Relaxed crystal structures

CsSnCl3 (Pm-3m), relaxed in r2SCAN+rVV10:
{"group": "Pm-3m", "cell": {"a": 5.521}, "sites": [["Cs", "1a", 0, 0, 0], ["Sn", "1b", 0.5, 0.5, 0.5], ["Cl", "3c", 0, 0.5, 0.5]]}

CsCdBr3 (Pm-3m), relaxed in r2SCAN+rVV10:
{"group": "Pm-3m", "cell": {"a": 5.494}, "sites": [["Cs", "1a", 0, 0, 0], ["Cd", "1b", 0.5, 0.5, 0.5], ["Br", "3c", 0, 0.5, 0.5]]}

RbCdBr3 (Pm-3m), relaxed in r2SCAN+rVV10:
{"group": "Pm-3m", "cell": {"a": 5.461}, "sites": [["Rb", "1a", 0, 0, 0], ["Cd", "1b", 0.5, 0.5, 0.5], ["Br", "3c", 0, 0.5, 0.5]]}

RbHgCl3 (Pm-3m), relaxed in r2SCAN+rVV10:
{"group": "Pm-3m", "cell": {"a": 5.248}, "sites": [["Rb", "1a", 0, 0, 0], ["Hg", "1b", 0.5, 0.5, 0.5], ["Cl", "3c", 0, 0.5, 0.5]]}

CsGeCl3 (Pm-3m), relaxed in r2SCAN+rVV10:
{"group": "Pm-3m", "cell": {"a": 5.235}, "sites": [["Cs", "1a", 0, 0, 0], ["Ge", "1b", 0.5, 0.5, 0.5], ["Cl", "3c", 0, 0.5, 0.5]]}

CsMgI3 (Pm-3m), relaxed in r2SCAN+rVV10:
{"group": "Pm-3m", "cell": {"a": 5.814}, "sites": [["Cs", "1a", 0, 0, 0], ["Mg", "1b", 0.5, 0.5, 0.5], ["I", "3c", 0, 0.5, 0.5]]}

CdInCl3 (Pm-3m), relaxed in r2SCAN+rVV10:
{"group": "Pm-3m", "cell": {"a": 5.146}, "sites": [["In", "1a", 0, 0, 0], ["Cd", "1b", 0.5, 0.5, 0.5], ["Cl", "3c", 0, 0.5, 0.5]]}

CsZnBr3 (Pm-3m), relaxed in r2SCAN+rVV10:
{"group": "Pm-3m", "cell": {"a": 5.263}, "sites": [["Cs", "1a", 0, 0, 0], ["Zn", "1b", 0.5, 0.5, 0.5], ["Br", "3c", 0, 0.5, 0.5]]}
